Relaxed structures: Fd-3m LaNi2(110) on Pm-3m YAg(110)

1 cell of LaNi2(110) on 2 of YAg(110), with [1-10] along [1-10]; the film is strained by −0.8% and −0.8% in the plane and +1.1% along its normal. The learned potential PET-MAD placed the film on the substrate, for up to three pairs of terminations. DFT then relaxed up to 6 Å on each side of the interface, with the rest of the substrate held and the rest of the film rigid, and the same atoms of each slab alone.

The interface (10 Ag, 10 La, 20 Ni and 10 Y atoms), relaxed in r2SCAN+rVV10:
50
Lattice="0 5.1053 0 -7.22 0 0 0 0 38.4" pbc="T T F"
Y -7.219 5.102 7.249
Y -3.609 5.102 7.249
Ag -5.416 2.549 7.465
Ag -1.806 2.549 7.465
Ag -5.414 5.102 9.722
Ag -1.804 5.102 9.722
Y -3.611 2.548 9.829
Y -0.001 2.548 9.829
Y -3.61 0 12.362
Y 0 0 12.362
Ag -5.415 2.553 12.362
Ag -1.805 2.553 12.362
Y -7.219 2.552 14.803
Y -3.609 2.551 14.898
Ag -5.31 0.013 14.951
Ag -1.907 5.088 14.951
Y -7.217 0.002 17.323
Ag -5.449 2.552 17.282
Ag -1.767 2.557 17.283
Y -3.606 0.001 17.767
Ni -1.859 1.177 19.483
Ni -5.349 3.927 19.484
La -6.153 1.344 20.317
La -1.054 3.761 20.316
Ni -3.603 2.55 20.585
Ni -3.603 5.103 20.689
Ni -1.758 1.25 21.933
Ni -5.445 3.845 21.934
La -4.558 1.28 23.14
Ni -7.211 2.547 23.12
La -2.645 3.806 23.142
Ni -7.212 5.1 23.131
Ni -1.794 1.266 24.47
Ni -5.408 3.828 24.471
Ni -3.599 2.55 25.749
Ni -3.6 5.1 25.75
La -6.297 1.273 25.751
La -0.904 3.825 25.752
Ni -1.761 1.269 27.037
Ni -5.442 3.823 27.04
La -4.559 1.267 28.257
La -2.639 3.82 28.262
Ni -7.211 2.546 28.473
Ni -7.211 5.101 28.473
Ni -1.673 1.27 29.692
Ni -5.529 3.821 29.688
Ni -3.602 2.545 30.62
Ni -3.601 5.097 30.619
La -5.981 1.278 31.156
La -1.237 3.828 31.172

The strained slab of Fd-3m LaNi2(110) alone (10 La and 20 Ni atoms), relaxed in r2SCAN+rVV10:
30
Lattice="0 5.1053 0 -7.22 0 0 0 0 25.6" pbc="T T F"
La -2.095 3.857 6.546
Ni -2.081 1.297 7.39
Ni -5.629 3.85 7.456
La -6.553 1.296 8.006
Ni -3.806 0.015 8.393
Ni -3.81 2.571 8.387
Ni -1.712 1.279 9.706
Ni -5.489 3.838 9.74
La -2.288 3.831 10.394
Ni -7.129 0.038 10.936
La -4.455 1.282 10.883
Ni -7.128 2.523 10.936
Ni -1.776 1.278 12.194
Ni -5.321 3.832 12.193
La -6.289 1.277 13.444
Ni -3.591 2.554 13.443
La -0.896 3.829 13.445
Ni -3.593 5.104 13.443
Ni -1.753 1.273 14.73
Ni -5.434 3.828 14.733
La -4.551 1.271 15.951
La -2.632 3.824 15.956
Ni -7.204 0 16.167
Ni -7.203 2.55 16.166
Ni -1.665 1.274 17.385
Ni -5.521 3.825 17.381
Ni -3.594 2.549 18.313
Ni -3.594 5.101 18.312
La -5.973 1.282 18.849
La -1.23 3.832 18.865

The interface (10 Ag, 10 La, 20 Ni and 10 Y atoms), relaxed in r2SCAN+rVV10:
50
Lattice="0 5.1053 0 -7.22 0 0 0 0 38.4" pbc="T T F"
Y -7.219 5.102 7.228
Y -3.609 5.102 7.228
Ag -5.416 2.549 7.444
Ag -1.806 2.549 7.444
Ag -5.414 5.102 9.7
Ag -1.804 5.102 9.7
Y -3.611 2.548 9.808
Y -0.001 2.548 9.808
Y -3.61 0 12.341
Y 0 0 12.341
Ag -5.415 2.553 12.341
Ag -1.805 2.553 12.341
Y -7.212 2.557 14.751
Ag -5.322 5.078 14.805
Ag -1.951 5.086 14.858
Y -3.652 2.516 14.986
Y -0.016 0.057 17.156
Ag -1.669 2.585 17.244
Ag -5.692 2.542 17.502
Y -3.83 5 17.576
Ni -5.768 1.145 19.834
La -3.274 2.296 19.832
Ni -5.691 3.732 19.888
La -0.989 4.684 20.1
Ni -3.821 4.947 21.173
Ni -0.208 2.352 21.372
Ni -2.043 1.128 22.509
Ni -2.042 3.676 22.521
La -4.672 2.451 22.581
La -6.493 5.027 22.63
Ni -0.236 2.433 23.883
Ni -3.825 4.977 23.853
Ni -5.639 1.138 25.162
La -2.945 2.413 25.164
Ni -5.641 3.689 25.162
La -1.117 4.967 25.163
Ni -0.226 2.412 26.465
Ni -3.84 4.967 26.459
Ni -2.034 1.137 27.737
Ni -2.035 3.692 27.737
La -4.61 2.414 27.861
La -6.684 4.966 27.867
Ni -0.355 2.415 28.927
Ni -3.716 4.967 28.922
Ni -5.645 1.143 30.163
Ni -5.646 3.694 30.161
La -3.321 2.429 31.25
Ni -0.222 2.423 31.206
Ni -3.847 4.976 31.196
La -0.746 4.982 31.259

The strained slab of Fd-3m LaNi2(110) alone (10 La and 20 Ni atoms), relaxed in r2SCAN+rVV10:
30
Lattice="0 5.1053 0 -7.22 0 0 0 0 25.6" pbc="T T F"
La -3.362 2.41 6.946
La -0.793 4.963 6.959
Ni -5.679 1.119 7.611
Ni -5.682 3.672 7.611
Ni -0.395 2.398 8.475
Ni -3.744 4.95 8.472
Ni -2.068 1.121 9.685
Ni -2.068 3.675 9.685
La -4.664 2.395 9.923
La -6.686 4.948 9.927
Ni -0.305 2.397 11.156
Ni -3.832 4.95 11.155
Ni -5.677 1.124 12.463
La -2.983 2.399 12.465
Ni -5.679 3.674 12.463
La -1.155 4.952 12.464
Ni -0.264 2.397 13.766
Ni -3.878 4.953 13.76
Ni -2.072 1.123 15.038
Ni -2.073 3.677 15.038
La -4.648 2.399 15.162
La -6.722 4.951 15.168
Ni -0.393 2.4 16.228
Ni -3.754 4.952 16.223
Ni -5.683 1.129 17.464
Ni -5.684 3.679 17.462
Ni -0.26 2.408 18.507
Ni -3.885 4.961 18.497
La -3.36 2.414 18.551
La -0.784 4.968 18.56
